Relaxed structures from a DFT study of the reaction N-H* + ZnEt2 → N-ZnEt* + C2H6 (first ligand exchange) on β-Si3N4(0001) with 6.0 NH2 and 6.0 NH per nm²

They can include metastable forms and reference structures, such as a clean host or a free molecule. Learned potentials proposed many of the starting structures, and made any amorphous part.

A slab (C2H49N69Si45Zn), relaxed in r2SCAN+rVV10 with the first 60 atoms held:
166
Lattice="13.1581 0 0 -6.5791 11.3953 0 0 0 27.5" pbc="T T F"
H 10.907 0.976 6
H 6.859 1.361 6
H 1.971 1.461 6
H 4.328 4.775 6
H 0.28 5.159 6
H 8.55 5.26 6
H -2.251 8.573 6
H 6.859 8.958 6
H 1.971 9.058 6
H 4.546 1.866 6.36
H -0.657 2.727 6.36
H 9.269 3.005 6.359
H -2.033 5.664 6.36
H 5.922 6.525 6.36
H 2.689 6.803 6.359
H 4.546 9.463 6.36
H -0.657 10.323 6.36
H -3.89 10.602 6.359
N 8.772 0 7.197
Si 10.487 0.212 7.197
Si 7.731 1.379 7.197
Si 1.52 2.207 7.197
N -0.203 2.392 7.197
N 4.609 2.426 7.197
N 8.752 2.779 7.197
N 2.193 3.798 7.197
Si 3.908 4.011 7.197
Si 1.152 5.177 7.197
Si 8.099 6.006 7.197
N -1.97 6.225 7.197
N 6.376 6.191 7.197
N 2.173 6.577 7.197
N -4.386 7.597 7.197
Si -2.672 7.809 7.197
Si 7.731 8.975 7.197
Si 1.52 9.804 7.197
N -0.203 9.989 7.197
N 4.609 10.023 7.197
N -4.406 10.375 7.197
N 4.386 0 8.649
N 10.985 1.02 8.649
N 1.97 1.372 8.649
N 6.783 1.406 8.649
Si 5.059 1.591 8.649
Si -1.152 2.42 8.649
Si 9.251 3.586 8.649
N -2.193 3.799 8.649
N 4.406 4.818 8.649
N 0.203 5.205 8.649
N 8.549 5.171 8.649
Si -1.52 5.389 8.649
Si 5.427 6.218 8.649
Si 2.672 7.384 8.649
N 4.386 7.597 8.649
N -2.173 8.617 8.649
N 1.97 8.969 8.649
N 6.782 9.003 8.649
Si 5.059 9.188 8.649
Si -1.152 10.017 8.649
Si -3.908 11.183 8.649
N 8.769 -0.001 10.131
Si 10.491 0.195 10.1
Si 7.74 1.389 10.093
Si 1.507 2.208 10.099
N -0.217 2.385 10.091
N 4.615 2.411 10.095
N 8.759 2.79 10.09
N 2.195 3.797 10.127
Si 3.914 4 10.101
Si 1.164 5.19 10.098
Si 8.086 6.009 10.1
N -1.96 6.214 10.089
N 6.36 6.191 10.094
N 2.183 6.592 10.096
N -4.383 7.597 10.128
Si -2.66 7.804 10.113
Si 7.739 8.984 10.101
Si 1.497 9.802 10.107
N -0.228 9.992 10.108
N 4.617 10.007 10.095
N -4.397 10.388 10.097
Si -1.166 2.399 11.547
Si 9.254 3.608 11.542
N 0.223 5.208 11.549
Si -1.496 5.37 11.533
N 10.992 0.992 11.557
N 1.952 1.379 11.555
N 6.793 1.433 11.55
Si 5.069 1.587 11.553
N 10.97 3.788 11.621
N 4.415 4.796 11.557
N 8.528 5.171 11.551
Si 5.417 6.206 11.556
Si 2.663 7.409 11.559
N -2.172 8.592 11.582
N 1.953 8.981 11.563
N 6.796 9.015 11.555
Si 5.075 9.18 11.558
Si -1.144 9.991 11.606
Si -3.913 11.199 11.555
N 4.384 0 11.673
N 4.386 7.594 11.651
N -0.168 2.424 12.932
N 4.557 2.446 12.948
N 8.78 2.726 12.926
N -2.011 6.213 12.908
N 6.422 6.205 12.939
N 2.17 6.526 12.937
N 4.567 10.038 12.946
N -4.418 10.321 12.936
Si 10.481 0.213 13.019
Si 7.765 1.363 12.971
Si 1.523 2.217 13.01
Si 3.894 4.03 13.02
Si 1.14 5.165 13.018
Si 8.118 5.999 13.021
Si -2.679 7.77 13.038
Si 7.722 8.946 13.018
Si 1.482 9.807 13.03
N -0.185 10.05 12.995
N 2.192 3.799 13.182
N 8.767 7.59 13.165
N 2.194 11.39 13.184
H 4.066 1.824 13.594
H 9.544 2.672 13.6
H -0.507 3.107 13.609
H -2.374 5.585 13.621
H 2.918 6.493 13.628
H 6.085 6.882 13.623
H 4.121 9.405 13.61
H -3.733 10.404 13.679
N 10.916 1.123 14.426
N 2.066 1.38 14.419
N 6.764 1.417 14.418
H 6.114 2.2 14.42
N 4.338 4.923 14.43
N 0.142 5.089 14.427
N 8.689 5.181 14.424
N 6.735 8.878 14.431
N 2.092 8.981 14.431
Zn -0.994 11.023 14.445
H 11.895 1.34 14.548
H 1.681 0.462 14.588
H 8.396 4.236 14.609
H 5.314 5.143 14.565
H -0.52 5.836 14.586
H 1.776 8.034 14.586
N -2.173 8.337 14.571
H 6.052 9.606 14.579
H -1.199 8.571 14.693
H -2.757 8.9 15.166
H 10.512 0.772 15.284
H 7.331 1.445 15.258
H 2.067 1.932 15.266
H 3.901 4.615 15.287
H 0.636 4.852 15.276
H 8.779 5.737 15.261
H 7.205 8.611 15.283
H 2.059 9.521 15.284
H -3.126 10.928 15.861
H 4.332 1.924 16.14
C -2.074 11.143 16.083
C 4.601 1.094 16.801
H -1.751 10.344 16.763
H 5.618 1.29 17.153
H 3.948 1.156 17.68

A slab (C2H49N69Si45Zn), relaxed in r2SCAN+rVV10 with the first 60 atoms held:
166
Lattice="13.1581 0 0 -6.5791 11.3953 0 0 0 27.5" pbc="T T F"
H 10.907 0.976 6
H 6.859 1.361 6
H 1.971 1.461 6
H 4.328 4.775 6
H 0.28 5.159 6
H 8.55 5.26 6
H -2.251 8.573 6
H 6.859 8.958 6
H 1.971 9.058 6
H 4.546 1.866 6.36
H -0.657 2.727 6.36
H 9.269 3.005 6.359
H -2.033 5.664 6.36
H 5.922 6.525 6.36
H 2.689 6.803 6.359
H 4.546 9.463 6.36
H -0.657 10.323 6.36
H -3.89 10.602 6.359
N 8.772 0 7.197
Si 10.487 0.212 7.197
Si 7.731 1.379 7.197
Si 1.52 2.207 7.197
N -0.203 2.392 7.197
N 4.609 2.426 7.197
N 8.752 2.779 7.197
N 2.193 3.798 7.197
Si 3.908 4.011 7.197
Si 1.152 5.177 7.197
Si 8.099 6.006 7.197
N -1.97 6.225 7.197
N 6.376 6.191 7.197
N 2.173 6.577 7.197
N -4.386 7.597 7.197
Si -2.672 7.809 7.197
Si 7.731 8.975 7.197
Si 1.52 9.804 7.197
N -0.203 9.989 7.197
N 4.609 10.023 7.197
N -4.406 10.375 7.197
N 4.386 0 8.649
N 10.985 1.02 8.649
N 1.97 1.372 8.649
N 6.783 1.406 8.649
Si 5.059 1.591 8.649
Si -1.152 2.42 8.649
Si 9.251 3.586 8.649
N -2.193 3.799 8.649
N 4.406 4.818 8.649
N 0.203 5.205 8.649
N 8.549 5.171 8.649
Si -1.52 5.389 8.649
Si 5.427 6.218 8.649
Si 2.672 7.384 8.649
N 4.386 7.597 8.649
N -2.173 8.617 8.649
N 1.97 8.969 8.649
N 6.782 9.003 8.649
Si 5.059 9.188 8.649
Si -1.152 10.017 8.649
Si -3.908 11.183 8.649
Si 10.499 0.196 10.108
Si 7.742 1.391 10.1
Si 1.503 2.21 10.099
N -0.221 2.391 10.096
N 4.622 2.418 10.092
N 8.762 2.793 10.094
N 2.193 3.8 10.129
Si 3.915 4 10.1
Si 1.159 5.188 10.101
Si 8.086 6.007 10.102
N -1.963 6.211 10.094
N 6.36 6.192 10.097
N 2.183 6.589 10.094
N -4.386 7.598 10.132
Si -2.665 7.797 10.1
Si 7.733 8.988 10.106
Si 1.507 9.806 10.095
N -0.217 9.99 10.089
N 4.617 10.002 10.104
N -4.399 10.389 10.091
N 2.194 11.394 10.131
Si -1.169 10.012 11.543
Si -3.902 11.211 11.539
N 4.392 0.01 11.626
N 10.984 0.995 11.565
N 1.954 1.382 11.552
N 6.803 1.427 11.557
Si 5.085 1.593 11.55
Si -1.169 2.396 11.56
Si 9.25 3.601 11.557
N -2.19 3.796 11.648
N 4.412 4.799 11.556
N 0.217 5.221 11.555
N 8.533 5.175 11.556
Si -1.504 5.382 11.554
Si 5.417 6.206 11.559
Si 2.668 7.396 11.554
N -2.162 8.599 11.553
N 1.942 8.966 11.551
N 6.8 9.018 11.569
Si 5.071 9.207 11.601
N 4.386 7.594 11.673
N -0.157 2.415 12.939
N 4.565 2.448 12.934
N 8.764 2.73 12.945
N -2.01 6.25 12.937
N 6.431 6.218 12.94
N 2.176 6.523 12.945
N -0.17 10.044 12.925
N -4.369 10.333 12.918
Si 10.505 0.17 13.033
Si 7.736 1.37 13.019
Si 1.537 2.207 13.017
Si 3.898 4.016 13.016
Si 1.14 5.157 13.018
Si 8.127 6.01 13.019
Si -2.671 7.824 13.017
Si 7.761 8.979 13.009
Si 1.519 9.835 12.982
N 4.554 10.004 12.994
N 8.778 0.001 13.184
N 2.192 3.798 13.18
N -4.376 7.598 13.177
H 4.147 1.814 13.615
H 9.539 2.655 13.605
H -0.502 3.083 13.626
H -2.434 5.62 13.618
H 2.952 6.419 13.602
H -3.618 10.297 13.605
H -0.499 10.74 13.595
H 6.063 6.837 13.657
N 10.917 1.112 14.434
N 6.728 1.297 14.424
N 2.108 1.379 14.422
N 4.335 4.92 14.414
N 0.144 5.091 14.428
N 8.688 5.182 14.427
N -2.232 8.729 14.422
Zn 4.189 8.767 14.433
N 1.977 8.952 14.422
H 6.058 2.045 14.545
H 1.629 7.999 14.454
H -1.256 8.958 14.546
N 6.845 9.015 14.472
H 1.814 0.422 14.559
H 11.893 1.325 14.58
H 8.396 4.223 14.553
H 5.309 5.12 14.583
H -0.535 5.826 14.561
H 6.399 9.896 14.69
H 10.477 0.805 15.29
H 7.232 1.119 15.281
H 2.053 1.912 15.279
H 3.848 4.691 15.268
H 0.634 4.873 15.284
H 8.626 5.709 15.287
H -2.653 8.409 15.283
H 7.321 8.646 15.282
H 1.722 9.444 15.271
H 5.271 7.098 16.059
C 4.426 7.791 16.12
H 3.541 7.175 16.32
H 5.542 9.377 17.137
C 4.647 8.764 17.285
H 3.81 9.461 17.401
H 4.768 8.258 18.251

A slab (C2H49N69Si45Zn), relaxed in r2SCAN+rVV10 with the first 60 atoms held:
166
Lattice="13.1581 0 0 -6.5791 11.3953 0 0 0 27.5" pbc="T T F"
H 10.907 0.976 6
H 6.859 1.361 6
H 1.971 1.461 6
H 4.328 4.775 6
H 0.28 5.159 6
H 8.55 5.26 6
H -2.251 8.573 6
H 6.859 8.958 6
H 1.971 9.058 6
H 4.546 1.866 6.36
H -0.657 2.727 6.36
H 9.268 3.005 6.359
H -2.033 5.664 6.36
H 5.922 6.525 6.36
H 2.69 6.803 6.359
H 4.546 9.463 6.36
H -0.657 10.323 6.36
H -3.89 10.602 6.359
N 8.772 0 7.197
Si 10.487 0.212 7.197
Si 7.731 1.378 7.197
Si 1.52 2.207 7.197
N -0.203 2.392 7.197
N 4.609 2.426 7.197
N 8.752 2.779 7.197
N 2.193 3.798 7.197
Si 3.908 4.011 7.197
Si 1.152 5.177 7.197
Si 8.099 6.006 7.197
N -1.97 6.225 7.197
N 6.376 6.19 7.197
N 2.173 6.577 7.197
N -4.386 7.597 7.197
Si -2.672 7.809 7.197
Si 7.731 8.975 7.197
Si 1.52 9.804 7.197
N -0.203 9.989 7.197
N 4.609 10.023 7.197
N -4.406 10.375 7.197
N 4.386 0 8.649
N 10.985 1.02 8.649
N 1.97 1.372 8.649
N 6.782 1.406 8.649
Si 5.059 1.591 8.649
Si -1.152 2.42 8.649
Si 9.251 3.586 8.649
N -2.193 3.798 8.649
N 4.406 4.818 8.649
N 0.203 5.205 8.649
N 8.549 5.171 8.649
Si -1.52 5.39 8.649
Si 5.427 6.218 8.649
Si 2.672 7.384 8.649
N 4.386 7.597 8.649
N -2.173 8.617 8.649
N 1.97 8.969 8.649
N 6.782 9.003 8.649
Si 5.059 9.188 8.649
Si -1.152 10.017 8.649
Si -3.908 11.183 8.649
Si 10.499 0.195 10.108
Si 7.742 1.391 10.101
Si 1.503 2.21 10.1
N -0.221 2.392 10.096
N 4.621 2.417 10.092
N 8.761 2.793 10.095
N 2.194 3.8 10.13
Si 3.915 4 10.101
Si 1.159 5.188 10.101
Si 8.086 6.008 10.102
N -1.963 6.211 10.095
N 6.36 6.191 10.097
N 2.184 6.589 10.095
N -4.387 7.599 10.132
Si -2.666 7.797 10.101
Si 7.732 8.989 10.107
Si 1.507 9.807 10.094
N -0.217 9.99 10.09
N 4.617 10.001 10.107
N -4.4 10.389 10.091
N 2.194 11.394 10.13
N 1.942 8.966 11.55
Si -1.169 10.012 11.543
Si -3.904 11.211 11.54
N 4.391 0.009 11.627
N 10.984 0.998 11.564
N 1.954 1.382 11.552
N 6.802 1.427 11.557
Si 5.084 1.592 11.55
Si -1.168 2.398 11.56
Si 9.25 3.601 11.557
N -2.19 3.797 11.649
N 4.413 4.8 11.556
N 0.218 5.222 11.556
N 8.534 5.175 11.555
Si -1.503 5.383 11.555
Si 5.418 6.207 11.558
Si 2.67 7.396 11.554
N -2.162 8.599 11.553
N 6.799 9.018 11.57
Si 5.069 9.207 11.606
N 4.387 7.594 11.669
N -0.157 2.416 12.939
N 4.565 2.446 12.935
N 8.762 2.732 12.945
N 6.431 6.219 12.939
N -2.008 6.251 12.939
N 2.18 6.523 12.946
N -0.169 10.044 12.925
N -4.372 10.333 12.92
Si 10.504 0.175 13.031
Si 7.735 1.371 13.018
Si 1.537 2.208 13.018
Si 3.899 4.016 13.015
Si 1.142 5.158 13.02
Si 8.128 6.009 13.018
Si -2.67 7.824 13.017
Si 7.761 8.976 13.01
Si 1.52 9.836 12.977
N 4.552 10.007 12.999
N 8.777 0.003 13.183
N 2.194 3.799 13.181
N -4.374 7.596 13.175
H 4.146 1.813 13.615
H 9.536 2.658 13.606
H -0.502 3.084 13.626
H -2.429 5.62 13.621
H 2.958 6.418 13.599
H -3.62 10.296 13.606
H -0.499 10.74 13.594
H 6.066 6.847 13.651
N 10.913 1.12 14.431
N 6.729 1.296 14.426
N 2.107 1.379 14.423
N 4.342 4.918 14.415
N 0.148 5.093 14.431
N 8.687 5.183 14.428
H 1.628 7.994 14.434
N -2.234 8.73 14.423
N 1.973 8.949 14.417
Zn 4.169 8.83 14.485
N 6.845 9.001 14.471
H 1.815 0.422 14.557
H 11.889 1.329 14.583
H 6.058 2.041 14.55
H 8.393 4.225 14.557
H 5.322 5.105 14.569
H -0.529 5.83 14.566
H -1.259 8.957 14.551
H 6.397 9.877 14.701
H 10.464 0.823 15.286
H 7.234 1.113 15.282
H 2.049 1.91 15.281
H 3.878 4.654 15.272
H 0.64 4.877 15.286
H 8.626 5.713 15.286
H -2.661 8.413 15.282
H 7.313 8.618 15.28
H 1.688 9.43 15.263
H 5.208 7.068 15.964
H 2.697 6.599 16.171
C 4.477 7.859 16.164
C 3.243 7.269 16.843
H 4.985 8.547 16.854
H 2.536 8.047 17.148
H 3.483 6.695 17.745

A slab (C2H49N69Si45Zn), relaxed in r2SCAN+rVV10 with the first 60 atoms held:
166
Lattice="13.1581 0 0 -6.5791 11.3953 0 0 0 27.5" pbc="T T F"
H 10.907 0.976 6
H 6.859 1.361 6
H 1.971 1.461 6
H 4.328 4.775 6
H 0.28 5.159 6
H 8.55 5.26 6
H -2.251 8.573 6
H 6.859 8.958 6
H 1.971 9.058 6
H 4.546 1.866 6.36
H -0.657 2.727 6.36
H 9.269 3.005 6.359
H -2.033 5.664 6.36
H 5.922 6.525 6.36
H 2.689 6.803 6.359
H 4.546 9.463 6.36
H -0.657 10.323 6.36
H -3.89 10.602 6.359
N 8.772 0 7.197
Si 10.487 0.212 7.197
Si 7.731 1.379 7.197
Si 1.52 2.207 7.197
N -0.203 2.392 7.197
N 4.609 2.426 7.197
N 8.752 2.779 7.197
N 2.193 3.798 7.197
Si 3.908 4.011 7.197
Si 1.152 5.177 7.197
Si 8.099 6.006 7.197
N -1.97 6.225 7.197
N 6.376 6.191 7.197
N 2.173 6.577 7.197
N -4.386 7.597 7.197
Si -2.672 7.809 7.197
Si 7.731 8.975 7.197
Si 1.52 9.804 7.197
N -0.203 9.989 7.197
N 4.609 10.023 7.197
N -4.406 10.375 7.197
N 4.386 0 8.649
N 10.985 1.02 8.649
N 1.97 1.372 8.649
N 6.783 1.406 8.649
Si 5.059 1.591 8.649
Si -1.152 2.42 8.649
Si 9.251 3.586 8.649
N -2.193 3.799 8.649
N 4.406 4.818 8.649
N 0.203 5.205 8.649
N 8.549 5.171 8.649
Si -1.52 5.389 8.649
Si 5.427 6.218 8.649
Si 2.672 7.384 8.649
N 4.386 7.597 8.649
N -2.173 8.617 8.649
N 1.97 8.969 8.649
N 6.782 9.003 8.649
Si 5.059 9.188 8.649
Si -1.152 10.017 8.649
Si -3.908 11.183 8.649
N 8.772 0.002 10.138
Si 10.494 0.2 10.102
Si 7.737 1.391 10.104
Si 1.506 2.208 10.101
N -0.219 2.391 10.094
N 4.62 2.414 10.095
N 8.759 2.793 10.095
N 2.194 3.798 10.131
Si 3.915 3.999 10.102
Si 1.16 5.189 10.102
Si 8.085 6.006 10.102
N -1.962 6.212 10.094
N 6.36 6.19 10.095
N 2.182 6.59 10.095
N -4.387 7.596 10.131
Si -2.666 7.797 10.101
Si 7.738 8.987 10.102
Si 1.506 9.806 10.102
N -0.219 9.99 10.092
N 4.618 10.01 10.094
N -4.399 10.389 10.094
N 4.384 0 11.647
N 10.991 1.002 11.557
N 1.952 1.377 11.556
N 6.795 1.419 11.562
Si 5.073 1.586 11.557
Si -1.163 2.41 11.555
Si 9.248 3.602 11.555
N -2.192 3.799 11.647
N 4.413 4.801 11.557
N 0.217 5.219 11.556
N 8.531 5.174 11.557
Si -1.502 5.387 11.556
Si 5.417 6.207 11.557
Si 2.667 7.402 11.557
N 4.387 7.597 11.649
N -2.17 8.6 11.554
N 1.956 8.976 11.551
N 6.795 9.017 11.556
Si 5.076 9.183 11.554
Si -1.165 10.006 11.551
Si -3.913 11.199 11.555
N -0.155 2.426 12.935
N 4.554 2.45 12.938
N 8.762 2.719 12.936
N 6.424 6.219 12.938
N -2.016 6.252 12.936
N 2.171 6.53 12.94
N -0.155 10.017 12.925
N 4.561 10.048 12.935
N -4.404 10.322 12.938
Si 10.483 0.228 13.022
Si 7.723 1.364 13.026
Si 1.538 2.213 13.017
Si 3.897 4.028 13.02
Si 1.145 5.166 13.021
Si 8.118 6.008 13.02
Si -2.679 7.825 13.019
Si 7.724 8.959 13.02
Si 1.534 9.779 13.031
N 2.193 3.802 13.184
N -4.384 7.598 13.185
N 2.196 11.392 13.221
H 4.119 1.818 13.61
H 9.521 2.681 13.615
H -0.494 3.105 13.615
H -2.426 5.619 13.623
H 2.913 6.507 13.637
H 6.081 6.892 13.622
H 4.149 9.414 13.619
H -3.646 10.277 13.619
H -0.505 10.664 13.629
N 10.945 1.129 14.419
N 6.722 1.32 14.437
N 2.099 1.378 14.424
N 4.342 4.925 14.429
N 0.143 5.092 14.429
N 8.677 5.173 14.427
N -2.235 8.725 14.427
N 6.722 8.893 14.428
H 11.924 1.34 14.545
H 6.011 2.037 14.493
N 2.053 9.044 14.484
H 1.791 0.425 14.552
H 8.36 4.223 14.558
H 5.323 5.124 14.563
H -0.514 5.845 14.569
H -1.252 8.909 14.571
H 6.062 9.645 14.563
H 1.789 8.085 14.664
H 10.49 0.905 15.292
H 7.239 1.261 15.304
H 2.034 1.908 15.281
H 3.912 4.599 15.283
H 0.642 4.876 15.281
H 8.613 5.706 15.282
H -2.677 8.407 15.278
H 7.219 8.68 15.282
Zn 2.127 10.344 15.76
H 8.967 1.221 16.811
C 8.769 0.218 17.207
H 6.608 0.489 17.451
H 3.05 11.379 17.844
C 7.488 0.243 18.052
H 0.713 10.668 18.514
H 7.547 0.98 18.858
